Relaxed surfaces of Zn4Be3Si3O13 (P-43n)

Miller indices refer to the conventional cell with roughly a = 7.9 Å. A slab's termination, or an adsorbate's site, needn't be the most stable one. Unless it was free, the lattice is the bulk crystal's, which may come from another functional.

A (110) slab (12 Be, 52 O, 12 Si and 16 Zn atoms), relaxed in r2SCAN:
92
Lattice="7.923 0 0 0 11.2048 0 0 0 25.1466" pbc="T T F"
O 0.78 1.647 6.775
Zn 1.619 3.295 6.921
O 4.943 4.18 6.941
O 0.53 4.833 7.04
Zn 6.751 4.134 7.176
Si 0.066 1.409 8.178
O 7.225 11.144 8.194
O 2.926 3.05 8.346
Si 4.079 4.208 8.283
O 6.813 2.514 8.429
O 3.226 5.602 8.365
O 2.906 8.178 8.445
O 6.826 8.595 8.436
Be 7.79 9.742 8.548
Zn 1.233 5.622 8.631
Be 3.799 6.982 8.634
Zn 5.509 11.153 8.983
O 1.083 1.452 9.477
O 5.029 4.078 9.62
O 5.022 6.999 9.599
O 1.042 9.725 9.551
Be 2.024 2.786 9.707
Si 5.954 8.324 9.744
Si 1.977 8.39 9.721
Be 5.971 2.762 9.766
O 1.048 7.056 9.927
O 5.03 1.443 9.986
O 1.114 4.101 9.963
O 5.004 9.648 9.981
Zn 1.181 0.042 10.844
Zn 5.156 5.515 10.951
O 2.906 2.597 11.074
O 6.901 2.91 11.091
O 7.117 5.546 11.07
O 6.852 8.168 11.101
O 2.85 8.563 11.1
O 3.131 11.17 11.095
Si 3.947 1.364 11.203
Si 0.032 4.15 11.163
Be 0.002 6.954 11.153
Be 3.927 9.754 11.195
O 0.005 11.171 12.537
O 4.78 1.459 12.592
Zn 6.751 1.633 12.592
Zn 2.788 3.893 12.576
O 0.823 4.058 12.583
O 3.967 5.568 12.61
O 0.818 7.061 12.555
Zn 2.789 7.236 12.555
Zn 6.75 9.496 12.57
O 4.784 9.661 12.563
Si 7.909 6.966 13.944
Be 3.964 1.352 13.994
O 2.89 2.566 14.046
O 6.811 2.96 14.046
Be 7.889 4.152 13.952
Si 3.994 9.753 13.984
O 7.093 5.568 14.052
O 6.868 8.2 14.073
O 2.94 8.513 14.055
O 3.156 11.148 14.076
Zn 1.195 11.118 14.196
Zn 5.143 5.644 14.303
O 5.009 1.453 15.22
O 1.042 4.046 15.166
O 1.068 7.046 15.161
O 5.075 9.704 15.184
Si 1.992 2.721 15.403
Si 5.938 2.788 15.425
Be 2.009 8.364 15.381
Be 5.985 8.388 15.44
O 1.06 1.396 15.548
O 1.067 9.68 15.527
O 5.004 4.122 15.596
O 5.044 7.055 15.67
Zn 1.547 5.55 16.164
Zn 5.195 0.02 16.516
Be 7.761 1.38 16.512
Be 3.829 4.139 16.598
O 6.867 2.575 16.702
O 2.864 2.993 16.711
O 2.852 8.116 16.717
O 7.187 0 16.782
O 6.887 8.652 16.801
Si 0.118 9.81 16.864
O 3.264 5.542 16.953
Si 4.027 7.012 16.969
Zn 2.79 9.736 17.971
O 4.491 10.435 18.106
Zn 5.58 8.898 18.226
O 0.982 9.782 18.206
O 4.742 7.249 18.371

A (110) slab (12 Be, 52 O, 12 Si and 16 Zn atoms), relaxed in r2SCAN with the first 44 atoms held:
92
Lattice="7.923 0 0 0 11.2048 0 0 0 23.7451" pbc="T T F"
O 1.058 1.472 9.606
O 5.02 4.13 9.606
O 5.019 7.074 9.605
O 1.057 9.734 9.605
Be 1.981 2.801 9.772
Be 5.942 2.801 9.772
Si 1.981 8.404 9.772
Si 5.942 8.404 9.772
O 5.02 1.472 9.938
O 1.058 4.13 9.938
O 1.057 7.074 9.939
O 5.019 9.734 9.939
Zn 1.171 0 10.918
Zn 5.132 5.602 10.918
O 3.139 -0.001 11.077
O 2.903 2.635 11.101
O 6.865 2.967 11.101
O 7.1 5.603 11.077
O 6.866 8.237 11.102
O 2.904 8.57 11.102
Si 3.961 1.401 11.173
Si 0 4.202 11.173
Be 0 7.003 11.173
Be 3.961 9.804 11.173
O 0 0 12.573
O 4.784 1.496 12.574
Zn 6.752 1.655 12.573
Zn 2.791 3.947 12.573
O 0.823 4.106 12.574
O 3.961 5.602 12.573
O 0.823 7.098 12.572
Zn 2.791 7.258 12.573
Zn 6.752 9.549 12.573
O 4.784 9.709 12.572
Be 3.961 1.401 13.974
O 2.904 2.634 14.044
O 6.866 2.968 14.044
Be 0 4.202 13.974
Si 0 7.003 13.974
O 6.865 8.238 14.045
O 2.903 8.569 14.045
Si 3.961 9.804 13.974
O 3.139 0.001 14.069
O 7.1 5.601 14.069
O 0.896 1.604 6.943
O 4.857 3.998 6.943
O 4.817 7.269 6.925
O 0.856 9.538 6.925
Zn 6.598 7.048 7.216
Zn 2.637 9.759 7.216
Zn 2.729 1.485 7.277
Zn 6.69 4.117 7.277
O 7.785 5.62 7.305
O 3.824 11.187 7.305
Be 3.973 7.034 8.224
Be 0.012 9.773 8.224
Si 0.046 1.405 8.278
Si 4.007 4.198 8.278
O 3.196 5.614 8.363
O 7.157 11.193 8.363
O 6.862 2.592 8.462
O 2.901 3.01 8.462
O 2.905 8.238 8.452
O 6.867 8.569 8.452
Zn 1.264 5.613 8.576
Zn 5.226 11.195 8.576
Zn 1.199 0.006 14.124
Zn 5.16 5.597 14.124
O 5.008 1.521 15.216
O 1.046 4.082 15.216
O 1.065 7.102 15.216
O 5.027 9.705 15.216
Si 2.031 2.772 15.413
Si 5.993 2.83 15.413
Be 2.015 8.434 15.387
Be 5.977 8.373 15.387
O 5.009 7.06 15.527
O 1.048 9.747 15.527
O 1.126 1.425 15.617
O 5.088 4.178 15.617
Zn 5.527 0.013 16.194
Zn 1.566 5.59 16.194
Be 7.859 1.389 16.586
Be 3.897 4.213 16.586
O 6.87 2.509 16.717
O 2.908 3.093 16.717
Si 3.976 7.126 16.756
O 2.83 8.212 16.769
O 6.792 8.595 16.769
Si 0.014 9.681 16.756
O 3.33 5.63 17.012
O 7.292 11.177 17.012

A (211) slab (24 Be, 104 O, 24 Si and 32 Zn atoms), relaxed in r2SCAN with the first 72 atoms held:
184
Lattice="11.2048 0 0 0 13.723 0 0 0 27.7435" pbc="T T F"
O 4.13 5.05 11.261
O 7.074 5.048 11.261
O 4.131 11.91 11.261
O 7.074 11.911 11.261
O 2.968 0.476 11.905
O 8.238 0.474 11.904
O 0 2.287 11.919
Zn 0 4.315 11.919
Be 2.801 5.718 11.919
Si 8.404 5.718 11.919
O 2.967 7.336 11.904
O 8.237 7.337 11.905
O 0 9.149 11.919
Zn 0 11.176 11.919
Si 2.801 12.579 11.919
Be 8.404 12.579 11.919
O 5.601 0.591 12.111
O 5.603 7.452 12.111
O 4.106 2.761 12.591
O 7.098 2.763 12.59
O 4.106 9.624 12.59
O 7.098 9.623 12.591
Be 4.202 1.144 12.727
Si 7.003 1.144 12.727
Si 4.202 8.005 12.727
Be 7.003 8.005 12.727
O 2.635 5.165 13.439
O 8.57 5.165 13.441
O 2.634 12.027 13.441
O 8.569 12.027 13.439
O -0.001 5.321 13.618
O 0.001 12.182 13.618
Zn 0 1.611 13.83
Zn 0 8.473 13.83
Zn 3.947 3.899 14.197
Zn 7.258 3.899 14.197
Zn 3.947 10.76 14.197
Zn 7.258 10.76 14.197
O 4.131 0.747 14.303
O 7.074 0.747 14.304
Si 1.401 5.718 14.345
Be 9.804 5.718 14.345
O 4.13 7.608 14.304
O 7.074 7.608 14.303
Be 1.401 12.579 14.345
Si 9.804 12.579 14.345
O 1.471 0.474 14.495
O 9.733 0.476 14.496
O 1.472 7.337 14.496
O 9.734 7.336 14.495
O 2.634 2.763 15.139
O 8.569 2.761 15.139
O 2.635 9.623 15.139
O 8.57 9.624 15.139
Si 2.801 1.144 15.153
Be 8.404 1.144 15.153
O 5.602 4.574 15.153
Zn 5.602 6.602 15.153
Be 2.801 8.005 15.153
Si 8.404 8.005 15.153
O 5.602 11.436 15.153
Zn 5.602 13.463 15.153
O 0.001 2.878 15.345
O -0.001 9.74 15.345
O 1.496 5.048 15.825
O 9.709 5.05 15.824
O 1.496 11.911 15.824
O 9.709 11.91 15.825
Be 1.401 3.431 15.962
Si 9.804 3.431 15.962
Si 1.401 10.292 15.962
Be 9.804 10.292 15.962
O 2.734 0.521 6.873
O 8.471 7.383 6.873
O 0.017 0.857 7.117
O 11.187 7.719 7.117
Si 1.495 1.067 7.698
Si 9.71 7.928 7.698
O 6.95 3.015 7.832
Zn 0.017 3.695 7.784
O 4.254 9.877 7.832
Zn 11.188 10.557 7.784
O 1.638 2.727 7.897
O 9.604 2.724 7.911
O 1.601 9.586 7.911
O 9.566 9.589 7.897
Be 10.074 1.238 7.993
Zn 7.359 6.431 8.009
Be 1.131 8.1 7.993
Zn 3.845 13.293 8.009
Si 8.273 3.423 8.614
O 2.586 5.023 8.641
O 8.573 5.019 8.623
Si 2.931 10.284 8.614
O 2.632 11.881 8.623
O 8.619 11.885 8.641
Zn 5.923 1.839 8.806
Be 2.581 3.534 8.822
Zn 5.282 8.7 8.806
Be 8.624 10.395 8.822
O 5.35 0.105 8.933
O 11.195 5.203 8.901
O 5.855 6.967 8.933
O 0.01 12.064 8.901
O 1.547 0.478 9.269
O 9.701 0.513 9.317
O 9.658 7.339 9.269
O 1.504 7.375 9.317
Be 9.771 5.73 9.47
Si 1.437 5.75 9.47
Be 1.433 12.591 9.47
Si 9.767 12.612 9.47
O 3.001 2.863 10.162
O 8.236 2.887 10.175
O 2.969 9.748 10.175
O 8.204 9.724 10.162
O 5.612 3.049 10.379
O 5.593 9.911 10.379
Zn 5.59 6.166 10.62
Zn 5.615 13.027 10.62
Zn 1.665 1.55 10.914
Zn 9.539 8.412 10.914
Zn 9.515 1.635 10.979
Zn 1.69 8.496 10.979
Si 4.221 3.434 11.107
Be 7.008 3.445 11.106
O 9.732 5.338 11.056
O 1.466 5.36 11.06
Be 4.197 10.307 11.106
Si 6.983 10.296 11.107
O 1.473 12.2 11.056
O 9.739 12.221 11.06
O 2.978 0.577 16.65
O 8.267 0.609 16.675
O 8.227 7.439 16.65
O 2.938 7.47 16.675
O 5.654 0.84 16.786
O 5.551 7.702 16.786
Zn 5.574 3.906 17.186
Zn 5.631 10.767 17.186
Be 4.235 1.185 17.484
Zn 1.692 6.119 17.483
Zn 9.518 6.171 17.456
Be 6.97 8.047 17.484
Zn 1.687 13.033 17.456
Zn 9.512 12.98 17.483
Si 7.035 1.136 17.611
O 1.436 3.081 17.577
O 9.734 3.068 17.567
Si 4.17 7.998 17.611
O 1.47 9.929 17.567
O 9.769 9.943 17.577
O 4.071 2.804 17.703
O 7.133 9.665 17.703
O 7.103 2.778 17.788
O 4.102 9.64 17.788
Zn 0.052 1.833 17.932
Zn 11.153 8.694 17.932
O 11.203 0.011 18.028
O 0.002 6.873 18.028
Be 8.364 3.563 18.148
Be 2.84 10.425 18.148
Si 2.758 3.327 18.541
Si 8.447 10.188 18.541
O 2.918 4.963 18.634
O 8.248 5.018 18.573
O 8.286 11.824 18.634
O 2.957 11.88 18.573
O 4.172 0.481 18.839
O 7.033 7.342 18.839
O 5.619 5.08 18.908
O 5.586 11.941 18.908
O 7.152 0.404 19.02
Be 4.201 5.767 19.023
O 4.053 7.266 19.02
Be 7.004 12.629 19.023
Si 7.027 5.822 19.377
Si 4.178 12.683 19.377
O 2.538 2.615 19.967
O 8.667 9.476 19.967
Zn 3.275 1.037 20.531
Zn 7.93 7.899 20.531
O 7.412 6.114 20.923
O 3.793 12.975 20.923

A (111) slab (18 Be, 78 O, 18 Si and 24 Zn atoms), relaxed in r2SCAN with the first 60 atoms held:
138
Lattice="11.2048 0 0 5.6024 9.7036 0 0 0 28.3984" pbc="T T F"
Zn 11.205 6.469 11.544
O 0 0 11.804
O 4.106 0.672 12.278
O 7.098 0.671 12.28
O 2.634 3.221 12.28
O 8.569 3.22 12.278
O 4.131 5.811 12.278
O 7.074 5.812 12.28
O 11.206 3.427 12.395
O 8.569 7.99 12.395
O 13.839 7.991 12.395
O 9.733 5.62 12.551
O 12.676 5.619 12.551
O 11.206 8.168 12.551
Si 9.804 4.043 12.948
Be 12.605 4.043 12.948
Be 8.404 6.469 12.948
Si 14.006 6.469 12.948
Si 9.804 8.895 12.948
Be 12.605 8.895 12.948
Zn 3.947 2.279 13.415
Zn 7.258 2.279 13.415
Zn 5.602 5.146 13.415
Zn 0 0 13.832
O 5.602 3.235 14.091
O 9.709 3.906 14.567
O 12.701 3.907 14.565
O 8.238 6.455 14.565
O 14.173 6.455 14.567
O 9.733 9.046 14.567
O 12.676 9.046 14.565
O 2.635 1.52 14.682
O 8.57 1.522 14.682
O 5.601 6.661 14.682
O 11.204 1.699 14.838
O 7.074 8.855 14.838
O 15.336 8.853 14.838
Be 2.801 0 15.235
Si 8.404 0 15.235
Si 1.401 2.426 15.235
Be 9.804 2.426 15.235
Be 4.202 7.278 15.235
Si 7.003 7.278 15.235
Zn 9.549 5.513 15.703
Zn 12.86 5.513 15.703
Zn 11.205 8.381 15.703
Zn 5.602 3.235 16.119
O 11.205 6.469 16.378
O 9.734 2.577 16.853
O 12.677 2.577 16.854
O 7.098 7.14 16.854
O 15.311 7.141 16.853
O 8.569 9.689 16.853
O 13.839 9.69 16.854
O 5.603 0.192 16.969
O 2.967 4.755 16.969
O 8.237 4.757 16.969
O 4.13 2.386 17.125
O 7.074 2.384 17.125
O 5.603 4.934 17.125
Zn 0 0 7.377
O 9.914 4.071 7.694
O 13.927 6.551 7.694
O 9.773 8.786 7.694
O 2.629 1.389 7.786
O 8.688 1.582 7.786
O 5.491 6.733 7.786
O 11.272 1.819 7.874
O 7.144 8.736 7.874
O 15.198 8.852 7.874
Si 9.839 2.582 8.269
Si 15.254 7.229 8.269
Si 8.522 9.596 8.269
Be 8.681 0.248 8.47
Be 1.476 2.062 8.47
Be 6.65 7.394 8.47
Zn 9.764 5.278 9.066
Zn 12.957 5.817 9.066
Zn 10.894 8.313 9.066
O 11.205 6.469 9.594
Zn 5.602 3.235 9.761
O 9.787 2.642 9.939
O 12.653 2.601 9.935
O 7.131 7.149 9.935
O 15.228 7.154 9.939
O 8.6 9.611 9.939
O 13.83 9.657 9.935
O 5.615 0.207 10.086
O 2.975 4.737 10.086
O 8.218 4.759 10.086
O 4.054 2.336 10.257
O 7.155 2.343 10.257
O 5.598 5.024 10.257
Be 4.163 0.765 10.674
Si 7.026 0.771 10.674
Si 2.757 3.234 10.674
Be 8.461 3.223 10.674
Be 4.184 5.716 10.674
Si 7.024 5.699 10.674
Zn 11.154 1.918 11.182
Zn 15.171 8.701 11.182
Zn 7.289 8.788 11.182
Be 7.007 0.813 17.532
Be 2.803 3.228 17.532
Be 6.997 5.662 17.532
Si 4.197 0.817 17.567
Si 8.399 3.226 17.567
Si 4.212 5.66 17.567
Zn 11.22 1.89 18.079
Zn 7.232 8.746 18.079
Zn 15.163 8.771 18.079
O 0 0 18.294
Zn 11.205 6.469 18.463
O 7.147 0.66 19.073
O 2.601 3.184 19.073
O 7.059 5.859 19.073
O 4.118 0.61 19.161
O 8.617 3.261 19.161
O 4.072 5.832 19.161
O 9.738 5.633 19.419
O 12.662 5.617 19.419
O 11.214 8.157 19.419
O 11.225 3.395 19.517
Be 9.84 4.083 19.545
Be 13.954 6.48 19.545
O 8.533 7.989 19.517
O 13.857 8.023 19.517
Be 9.821 8.845 19.545
Si 12.69 4.031 19.914
Si 8.35 6.402 19.914
Si 12.574 8.975 19.914
Zn 6.351 1.572 20.72
Zn 3.789 3.418 20.72
Zn 6.668 4.714 20.72
O 5.602 3.235 20.919
O 13.315 3.959 21.388
O 7.976 5.897 21.388
O 12.323 9.551 21.388
